Relaxed structures from a DFT study of SiClN(C(CH3)(NCH(CH3)2))(CH(CH3)2) adsorbed on Si-terminated NiSi2(111)

They can include metastable forms and reference structures, such as a clean host or a free molecule. Learned potentials proposed many of the starting structures, and made any amorphous part.

A slab (C8ClH17N2Ni48Si97), relaxed in rev-vdW-DF2 with the first 72 atoms held:
173
Lattice="13.3188 0 0 -6.6594 11.5344 0 0 0 30" pbc="T T F"
Si 2.22 0 6
Si 8.879 0 6
Si -1.11 1.922 6
Si 5.549 1.922 6
Si 2.22 3.845 6
Si 8.879 3.845 6
Si -1.11 5.767 6
Si 5.55 5.767 6
Si -4.44 7.69 6
Si 2.22 7.69 6
Si -1.11 9.612 6
Si 5.55 9.612 6
Ni 4.44 0 6.785
Ni 11.099 0 6.785
Ni 1.11 1.922 6.785
Ni 7.769 1.922 6.785
Ni -2.22 3.845 6.785
Ni 4.44 3.845 6.785
Ni 1.11 5.767 6.785
Ni 7.769 5.767 6.785
Ni -2.22 7.69 6.785
Ni 4.44 7.69 6.785
Ni -5.549 9.612 6.785
Ni 1.11 9.612 6.785
Si 0 0 7.57
Si 6.659 0 7.57
Si 3.33 1.922 7.57
Si 9.989 1.922 7.57
Si 0 3.845 7.57
Si 6.659 3.845 7.57
Si -3.33 5.767 7.57
Si 3.33 5.767 7.57
Si 0 7.69 7.57
Si 6.659 7.69 7.57
Si -3.33 9.612 7.57
Si 3.33 9.612 7.57
Si 4.44 0 9.139
Si 11.099 0 9.139
Si 1.11 1.922 9.139
Si 7.769 1.922 9.139
Si -2.22 3.845 9.139
Si 4.44 3.845 9.139
Si 1.11 5.767 9.139
Si 7.769 5.767 9.139
Si -2.22 7.69 9.139
Si 4.44 7.69 9.139
Si -5.549 9.612 9.139
Si 1.11 9.612 9.139
Ni 0 0 9.924
Ni 6.659 0 9.924
Ni 3.33 1.922 9.924
Ni 9.989 1.922 9.924
Ni 0 3.845 9.924
Ni 6.659 3.845 9.924
Ni -3.33 5.767 9.924
Ni 3.33 5.767 9.924
Ni 0 7.69 9.924
Ni 6.659 7.69 9.924
Ni -3.33 9.612 9.924
Ni 3.33 9.612 9.924
Si 2.22 0 10.709
Si 8.879 0 10.709
Si -1.11 1.922 10.709
Si 5.549 1.922 10.709
Si 2.22 3.845 10.709
Si 8.879 3.845 10.709
Si -1.11 5.767 10.709
Si 5.55 5.767 10.709
Si -4.44 7.69 10.709
Si 2.22 7.69 10.709
Si -1.11 9.612 10.709
Si 5.55 9.612 10.709
Si 6.66 0.021 12.274
Si 3.33 1.942 12.284
Si 9.989 1.93 12.272
Si 0.006 3.854 12.278
Si 6.666 3.859 12.273
Si -3.303 5.773 12.29
Si 3.331 5.779 12.28
Si 0.007 7.701 12.278
Si 6.67 7.694 12.275
Si -3.325 9.62 12.269
Si 3.332 9.618 12.28
Si -6.659 11.533 12.273
Ni 12.208 1.92 13.048
Ni 2.221 0.003 13.055
Ni 8.874 0.012 13.064
Ni 5.549 1.944 13.075
Ni 8.883 3.85 13.062
Ni 2.215 3.865 13.083
Ni -1.069 5.775 13.11
Ni 5.557 5.776 13.057
Ni -4.426 7.694 13.063
Ni 2.219 7.697 13.072
Ni -1.109 9.631 13.055
Ni 5.554 9.607 13.068
Si 4.438 0.012 13.843
Si 1.109 1.926 13.828
Si -2.218 3.847 13.837
Si 7.77 5.769 13.849
Si -5.545 9.611 13.846
Si 1.109 9.617 13.848
Si 4.434 11.525 13.841
Si 7.77 1.932 13.857
Si 4.435 3.868 13.876
Si 1.141 5.786 13.947
Si -2.206 7.696 13.85
Si 4.437 7.684 13.862
Si 2.215 0.002 15.425
Si 8.876 0.018 15.445
Si 12.169 1.861 15.404
Si 5.546 1.955 15.45
Si 8.884 3.853 15.443
Si 5.564 5.768 15.445
Si -4.415 7.684 15.439
Si -1.113 9.629 15.422
Si 5.548 9.604 15.446
Si 2.203 3.857 15.466
Si -1.058 5.759 15.499
Si 2.235 7.72 15.458
Ni 1.09 1.916 16.124
Ni 11.094 3.833 16.131
Ni 4.438 0.013 16.15
Ni 7.766 1.943 16.168
Ni 4.416 3.88 16.198
Ni 7.776 5.769 16.157
Ni -2.198 7.685 16.154
Ni 4.44 7.676 16.17
Ni -5.536 9.617 16.151
Ni 1.108 9.635 16.153
Ni 4.428 11.512 16.159
Ni 1.213 5.816 16.33
Si 0.001 0.002 16.905
Si 6.657 0.019 16.886
Si 3.317 1.932 16.852
Si 9.996 1.922 16.918
Si -0.101 3.719 16.925
Si 6.648 3.862 16.914
Si -3.323 5.76 16.93
Si 6.687 7.696 16.854
Si -0.009 7.765 16.928
Si -3.318 9.614 16.883
Si 3.326 9.615 16.914
Si 3.423 5.805 17.145
Si 0.951 5.07 18.426
H 4.649 7.627 18.683
H 1.329 2.345 19.054
N 3.684 5.877 19.064
N 2.189 4.166 19.404
H 3.853 2.079 19.634
H 6.337 5.916 19.558
C 4.46 7.034 19.594
C 1.808 2.812 19.931
C 3.227 4.904 19.854
Cl -0.04 6.171 19.918
H 2.677 8.216 19.969
H 6.475 7.602 20.084
H 2.678 0.864 20.157
C 5.847 6.701 20.155
C 2.991 1.909 20.297
C 3.602 7.927 20.49
H -0.154 3.393 20.702
H 4.162 8.846 20.719
C 0.753 2.872 21.037
H 4.777 4.107 21.11
C 3.819 4.64 21.207
H 5.836 6.389 21.208
H 0.471 1.845 21.311
H 3.318 2.019 21.339
H 3.321 7.456 21.444
H 4.018 5.583 21.723
H 3.141 4.049 21.825
H 1.121 3.379 21.942

A slab (C8ClH17N2Ni48Si97), relaxed in rev-vdW-DF2 with the first 72 atoms held:
173
Lattice="13.3188 0 0 -6.6594 11.5344 0 0 0 30" pbc="T T F"
Si 2.22 0 6
Si 8.879 0 6
Si -1.11 1.922 6
Si 5.549 1.922 6
Si 2.22 3.845 6
Si 8.879 3.845 6
Si -1.11 5.767 6
Si 5.55 5.767 6
Si -4.44 7.69 6
Si 2.22 7.69 6
Si -1.11 9.612 6
Si 5.55 9.612 6
Ni 4.44 0 6.785
Ni 11.099 0 6.785
Ni 1.11 1.922 6.785
Ni 7.769 1.922 6.785
Ni -2.22 3.845 6.785
Ni 4.44 3.845 6.785
Ni 1.11 5.767 6.785
Ni 7.769 5.767 6.785
Ni -2.22 7.69 6.785
Ni 4.44 7.69 6.785
Ni -5.549 9.612 6.785
Ni 1.11 9.612 6.785
Si 0 0 7.57
Si 6.659 0 7.57
Si 3.33 1.922 7.57
Si 9.989 1.922 7.57
Si 0 3.845 7.57
Si 6.659 3.845 7.57
Si -3.33 5.767 7.57
Si 3.33 5.767 7.57
Si 0 7.69 7.57
Si 6.659 7.69 7.57
Si -3.33 9.612 7.57
Si 3.33 9.612 7.57
Si 4.44 0 9.139
Si 11.099 0 9.139
Si 1.11 1.922 9.139
Si 7.769 1.922 9.139
Si -2.22 3.845 9.139
Si 4.44 3.845 9.139
Si 1.11 5.767 9.139
Si 7.769 5.767 9.139
Si -2.22 7.69 9.139
Si 4.44 7.69 9.139
Si -5.549 9.612 9.139
Si 1.11 9.612 9.139
Ni 0 0 9.924
Ni 6.659 0 9.924
Ni 3.33 1.922 9.924
Ni 9.989 1.922 9.924
Ni 0 3.845 9.924
Ni 6.659 3.845 9.924
Ni -3.33 5.767 9.924
Ni 3.33 5.767 9.924
Ni 0 7.69 9.924
Ni 6.659 7.69 9.924
Ni -3.33 9.612 9.924
Ni 3.33 9.612 9.924
Si 2.22 0 10.709
Si 8.879 0 10.709
Si -1.11 1.922 10.709
Si 5.549 1.922 10.709
Si 2.22 3.845 10.709
Si 8.879 3.845 10.709
Si -1.11 5.767 10.709
Si 5.55 5.767 10.709
Si -4.44 7.69 10.709
Si 2.22 7.69 10.709
Si -1.11 9.612 10.709
Si 5.55 9.612 10.709
Si 0.005 0.006 12.279
Si 6.676 0.007 12.285
Si 3.333 1.931 12.267
Si 9.993 1.931 12.278
Si -0.01 3.837 12.29
Si 6.658 3.86 12.273
Si -3.323 5.782 12.27
Si 3.326 5.773 12.274
Si 0.005 7.697 12.275
Si 6.661 7.705 12.28
Si -3.316 9.62 12.271
Si 3.34 9.624 12.281
Ni 8.879 3.864 13.045
Ni 2.235 0.004 13.056
Ni 8.902 0.01 13.088
Ni 5.548 1.931 13.057
Ni 12.193 1.899 13.106
Ni 2.215 3.843 13.06
Ni -1.109 5.777 13.06
Ni 5.542 5.778 13.065
Ni -4.429 7.702 13.064
Ni 2.223 7.694 13.055
Ni -1.101 9.619 13.072
Ni 5.556 9.627 13.078
Si 1.106 1.915 13.849
Si 7.77 1.933 13.823
Si 4.432 3.847 13.843
Si -2.219 3.853 13.832
Si 1.11 5.772 13.846
Si 7.762 5.785 13.842
Si -5.543 9.617 13.85
Si 4.447 0.003 13.852
Si -2.215 7.693 13.858
Si 4.434 7.703 13.856
Si 1.123 9.615 13.855
Si 4.441 11.511 13.951
Si 2.234 0.007 15.424
Si 5.55 1.927 15.432
Si 2.198 3.841 15.436
Si 8.849 3.918 15.403
Si -1.107 5.768 15.442
Si 5.545 5.78 15.438
Si -4.426 7.694 15.446
Si 2.212 7.693 15.444
Si 8.888 0.026 15.475
Si 12.178 1.895 15.493
Si -1.092 9.624 15.451
Si 5.574 9.6 15.466
Ni 7.764 1.959 16.113
Ni 4.43 3.842 16.145
Ni -2.23 3.863 16.123
Ni 4.445 0.008 16.166
Ni 1.093 1.919 16.151
Ni 1.109 5.775 16.153
Ni 7.756 5.798 16.16
Ni -2.205 7.694 16.166
Ni 4.435 7.698 16.16
Ni -5.526 9.612 16.155
Ni 1.133 9.636 16.158
Ni 4.435 11.44 16.342
Si 6.674 0.023 16.916
Si 3.319 1.927 16.883
Si 9.928 2.058 16.892
Si -0.011 3.856 16.93
Si 6.648 3.861 16.884
Si 3.325 5.758 16.852
Si 9.985 5.771 16.918
Si 0.016 7.707 16.896
Si 6.662 7.699 16.925
Si -3.313 9.615 16.89
Si -6.583 11.514 16.941
Si 3.316 9.527 17.064
Si 10.658 0.561 18.457
H 4.333 7.68 18.789
N 3.1 9.302 18.889
H 8.079 2.473 19.069
H 1.974 6.799 19.36
N 2.644 11.499 19.544
C 3.712 8.122 19.586
C 2.382 10.187 19.625
Cl 12.085 1.181 19.866
C 8.566 2.348 20.044
H 9.574 2.785 20.006
H 0.313 10.188 19.98
C 2.781 7.01 20.077
H 3.374 6.088 20.178
H 1.072 8.629 20.294
H 5.369 9.35 20.298
C 1.205 9.702 20.42
H 7.535 0.551 20.509
C 8.581 0.891 20.489
C 4.65 8.614 20.688
H 7.984 2.918 20.785
H 2.345 7.225 21.064
H 5.216 7.764 21.099
H 4.091 9.079 21.518
H 1.232 9.957 21.487
C 9.189 0.78 21.894
H 10.179 1.254 21.916
H 2.647 11.275 22.229
H 8.538 1.299 22.613

A slab (C8ClH17N2Ni48Si97), relaxed in rev-vdW-DF2 with the first 72 atoms held:
173
Lattice="13.3188 0 0 -6.6594 11.5344 0 0 0 30" pbc="T T F"
Si 2.22 0 6
Si 8.879 0 6
Si -1.11 1.922 6
Si 5.549 1.922 6
Si 2.22 3.845 6
Si 8.879 3.845 6
Si -1.11 5.767 6
Si 5.55 5.767 6
Si -4.44 7.69 6
Si 2.22 7.69 6
Si -1.11 9.612 6
Si 5.55 9.612 6
Ni 4.44 0 6.785
Ni 11.099 0 6.785
Ni 1.11 1.922 6.785
Ni 7.769 1.922 6.785
Ni -2.22 3.845 6.785
Ni 4.44 3.845 6.785
Ni 1.11 5.767 6.785
Ni 7.769 5.767 6.785
Ni -2.22 7.69 6.785
Ni 4.44 7.69 6.785
Ni -5.549 9.612 6.785
Ni 1.11 9.612 6.785
Si 0 0 7.57
Si 6.659 0 7.57
Si 3.33 1.922 7.57
Si 9.989 1.922 7.57
Si 0 3.845 7.57
Si 6.659 3.845 7.57
Si -3.33 5.767 7.57
Si 3.33 5.767 7.57
Si 0 7.69 7.57
Si 6.659 7.69 7.57
Si -3.33 9.612 7.57
Si 3.33 9.612 7.57
Si 4.44 0 9.139
Si 11.099 0 9.139
Si 1.11 1.922 9.139
Si 7.769 1.922 9.139
Si -2.22 3.845 9.139
Si 4.44 3.845 9.139
Si 1.11 5.767 9.139
Si 7.769 5.767 9.139
Si -2.22 7.69 9.139
Si 4.44 7.69 9.139
Si -5.549 9.612 9.139
Si 1.11 9.612 9.139
Ni 0 0 9.924
Ni 6.659 0 9.924
Ni 3.33 1.922 9.924
Ni 9.989 1.922 9.924
Ni 0 3.845 9.924
Ni 6.659 3.845 9.924
Ni -3.33 5.767 9.924
Ni 3.33 5.767 9.924
Ni 0 7.69 9.924
Ni 6.659 7.69 9.924
Ni -3.33 9.612 9.924
Ni 3.33 9.612 9.924
Si 2.22 0 10.709
Si 8.879 0 10.709
Si -1.11 1.922 10.709
Si 5.549 1.922 10.709
Si 2.22 3.845 10.709
Si 8.879 3.845 10.709
Si -1.11 5.767 10.709
Si 5.55 5.767 10.709
Si -4.44 7.69 10.709
Si 2.22 7.69 10.709
Si -1.11 9.612 10.709
Si 5.55 9.612 10.709
Si 0.006 0.008 12.267
Si 6.662 0.01 12.274
Si 3.336 1.923 12.274
Si 9.987 1.942 12.285
Si 0.016 3.851 12.273
Si 6.664 3.86 12.282
Si -3.325 5.774 12.277
Si 3.342 5.777 12.28
Si 0.009 7.702 12.27
Si 6.662 7.697 12.279
Si -3.332 9.6 12.29
Si 3.328 9.63 12.271
Ni -1.094 5.775 13.044
Ni 8.877 0.015 13.073
Ni -1.101 1.927 13.056
Ni 5.551 1.928 13.056
Ni 2.236 3.844 13.069
Ni 8.877 3.87 13.088
Ni 5.559 5.78 13.077
Ni 2.225 7.706 13.064
Ni 8.866 7.664 13.106
Ni -1.103 9.617 13.059
Ni 5.544 9.628 13.054
Ni -4.439 11.531 13.06
Si 4.444 0.003 13.845
Si 11.097 0.01 13.849
Si 1.116 1.919 13.844
Si -2.212 3.85 13.828
Si 1.129 5.771 13.842
Si -2.214 7.694 13.831
Si 4.441 7.698 13.849
Si 7.764 9.605 13.847
Si 7.762 1.94 13.865
Si 4.456 3.847 13.865
Si 7.748 5.757 13.95
Si 1.109 9.619 13.857
Si 8.872 0.023 15.447
Si -1.103 1.928 15.431
Si 5.555 1.917 15.447
Si 2.238 3.849 15.445
Si -1.029 5.774 15.401
Si 2.216 7.705 15.445
Si -1.112 9.613 15.441
Si 5.545 9.63 15.42
Si -4.435 11.514 15.435
Si 8.893 3.873 15.478
Si 5.525 5.78 15.463
Si 8.875 7.647 15.495
Ni 1.111 1.916 16.148
Ni -2.189 3.857 16.12
Ni -2.198 7.686 16.123
Ni 7.772 9.596 16.148
Ni 4.445 0 16.15
Ni 11.1 0.01 16.161
Ni 7.769 1.961 16.176
Ni 4.46 3.844 16.175
Ni 1.145 5.772 16.161
Ni 4.427 7.71 16.154
Ni 1.104 9.629 16.165
Ni 7.686 5.72 16.337
Si 3.322 1.909 16.849
Si 6.663 0.022 16.899
Si 9.99 1.938 16.884
Si 0.014 3.85 16.895
Si -3.155 5.779 16.927
Si 3.339 5.774 16.929
Si 0.006 7.688 16.915
Si 6.601 7.75 16.93
Si -3.316 9.605 16.927
Si 3.323 9.629 16.888
Si -6.653 11.529 16.882
Si 6.602 3.793 17.111
Si 8.448 5.693 18.436
H 4.474 3.605 18.735
N 6.496 3.527 18.971
H 11.143 3.112 19.173
H 5.097 1.181 19.357
C 5.138 3.362 19.581
N 8.621 4.259 19.553
C 7.588 3.434 19.76
Cl 8.258 7.248 19.839
H 3.632 1.902 20.04
C 4.732 1.959 20.044
H -2.962 5.233 20.038
C 10.845 3.189 20.227
H 5.103 5.439 20.229
H 7.29 1.426 20.375
C 9.85 4.332 20.424
H 10.465 2.209 20.546
C 4.904 4.438 20.641
C 7.641 2.368 20.815
H -1.572 3.409 20.818
H 3.853 4.407 20.968
H 5.069 1.724 21.063
H 8.652 2.221 21.194
H 5.535 4.298 21.533
H 6.988 2.612 21.665
C 9.527 4.621 21.895
H 8.74 5.382 21.982
H -2.885 5.019 22.375
H 9.225 3.729 22.457

A slab (C8ClH17N2Ni48Si97), relaxed in rev-vdW-DF2 with the first 72 atoms held:
173
Lattice="13.3188 0 0 -6.6594 11.5344 0 0 0 30" pbc="T T F"
Si 2.22 0 6
Si 8.879 0 6
Si -1.11 1.922 6
Si 5.549 1.922 6
Si 2.22 3.845 6
Si 8.879 3.845 6
Si -1.11 5.767 6
Si 5.55 5.767 6
Si -4.44 7.69 6
Si 2.22 7.69 6
Si -1.11 9.612 6
Si 5.55 9.612 6
Ni 4.44 0 6.785
Ni 11.099 0 6.785
Ni 1.11 1.922 6.785
Ni 7.769 1.922 6.785
Ni -2.22 3.845 6.785
Ni 4.44 3.845 6.785
Ni 1.11 5.767 6.785
Ni 7.769 5.767 6.785
Ni -2.22 7.69 6.785
Ni 4.44 7.69 6.785
Ni -5.549 9.612 6.785
Ni 1.11 9.612 6.785
Si 0 0 7.57
Si 6.659 0 7.57
Si 3.33 1.922 7.57
Si 9.989 1.922 7.57
Si 0 3.845 7.57
Si 6.659 3.845 7.57
Si -3.33 5.767 7.57
Si 3.33 5.767 7.57
Si 0 7.69 7.57
Si 6.659 7.69 7.57
Si -3.33 9.612 7.57
Si 3.33 9.612 7.57
Si 4.44 0 9.139
Si 11.099 0 9.139
Si 1.11 1.922 9.139
Si 7.769 1.922 9.139
Si -2.22 3.845 9.139
Si 4.44 3.845 9.139
Si 1.11 5.767 9.139
Si 7.769 5.767 9.139
Si -2.22 7.69 9.139
Si 4.44 7.69 9.139
Si -5.549 9.612 9.139
Si 1.11 9.612 9.139
Ni 0 0 9.924
Ni 6.659 0 9.924
Ni 3.33 1.922 9.924
Ni 9.989 1.922 9.924
Ni 0 3.845 9.924
Ni 6.659 3.845 9.924
Ni -3.33 5.767 9.924
Ni 3.33 5.767 9.924
Ni 0 7.69 9.924
Ni 6.659 7.69 9.924
Ni -3.33 9.612 9.924
Ni 3.33 9.612 9.924
Si 2.22 0 10.709
Si 8.879 0 10.709
Si -1.11 1.922 10.709
Si 5.549 1.922 10.709
Si 2.22 3.845 10.709
Si 8.879 3.845 10.709
Si -1.11 5.767 10.709
Si 5.55 5.767 10.709
Si -4.44 7.69 10.709
Si 2.22 7.69 10.709
Si -1.11 9.612 10.709
Si 5.55 9.612 10.709
Si 0.012 0.014 12.274
Si 6.667 0.006 12.28
Si 3.358 1.935 12.29
Si 9.99 1.927 12.28
Si 0.006 3.85 12.273
Si 6.665 3.853 12.277
Si 3.33 5.778 12.27
Si 9.989 5.765 12.284
Si -0.001 7.686 12.274
Si 6.66 7.709 12.273
Si -3.323 9.622 12.269
Si 3.331 9.625 12.28
Ni 5.547 5.783 13.044
Ni 2.234 0.011 13.062
Ni 8.879 0.008 13.077
Ni -1.102 1.928 13.056
Ni 5.593 1.93 13.11
Ni 8.874 3.837 13.081
Ni 2.224 3.855 13.061
Ni -1.111 5.761 13.075
Ni -4.436 7.702 13.053
Ni 2.214 7.693 13.065
Ni -1.108 9.607 13.056
Ni 5.553 9.633 13.07
Si 4.455 0.001 13.849
Si 1.111 1.928 13.848
Si 4.441 3.852 13.834
Si 7.769 5.774 13.82
Si -2.221 7.687 13.847
Si 4.432 7.707 13.842
Si -5.543 9.622 13.842
Si 11.096 0.017 13.867
Si 11.094 3.831 13.872
Si 1.109 5.766 13.858
Si 1.109 9.614 13.85
Si 7.801 1.912 13.951
Si 2.248 0.022 15.436
Si -1.097 1.935 15.446
Si 2.226 3.85 15.443
Si -1.118 5.75 15.45
Si 5.51 5.839 15.402
Si -4.441 7.7 15.425
Si 2.217 7.686 15.445
Si -1.112 9.608 15.425
Si 5.548 9.633 15.446
Si 5.601 1.943 15.498
Si 8.862 3.848 15.461
Si 2.233 11.519 15.466
Ni 4.434 3.87 16.126
Ni 7.751 5.788 16.11
Ni -5.532 9.622 16.146
Ni 4.463 0.018 16.152
Ni 11.1 0.028 16.177
Ni 1.117 1.935 16.156
Ni 11.073 3.825 16.193
Ni 1.104 5.761 16.168
Ni -2.222 7.689 16.157
Ni 4.428 7.723 16.16
Ni 1.108 9.602 16.155
Ni 7.874 1.891 16.342
Si 0.03 0.006 16.845
Si 3.339 1.944 16.932
Si -0.011 3.842 16.909
Si 6.574 3.97 16.892
Si 3.336 5.779 16.919
Si 9.975 5.766 16.865
Si -0.002 7.684 16.886
Si 6.663 7.705 16.894
Si -3.317 9.626 16.88
Si 3.328 9.621 16.922
Si -0.007 11.473 16.935
Si 10.072 1.911 17.14
Si 7.569 2.64 18.448
H 11.288 0.111 18.646
N 10.332 1.861 19.039
H 6.789 5.609 19.184
H 9.078 6.4 19.404
H -0.304 1.826 19.492
N 8.765 3.51 19.526
C 11.133 0.71 19.559
H 13.163 0.123 19.948
Cl 6.482 1.573 19.905
C 9.876 2.811 19.864
H 2.694 11.077 19.995
C 12.541 1.023 20.077
H 6.141 4.304 20.231
C 6.883 5.11 20.159
C 9.257 5.844 20.336
C 8.312 4.641 20.421
H -3 5.569 20.36
C 3.638 11.36 20.484
H 4.199 10.436 20.696
H -1.716 3.515 20.894
H 6.639 5.854 20.934
H -0.747 1.292 21.141
C 10.615 3.098 21.141
H 9.057 6.523 21.179
H 10.055 0.299 21.448
H 8.316 4.233 21.445
H 10.783 2.171 21.696
H 10.098 3.798 21.797
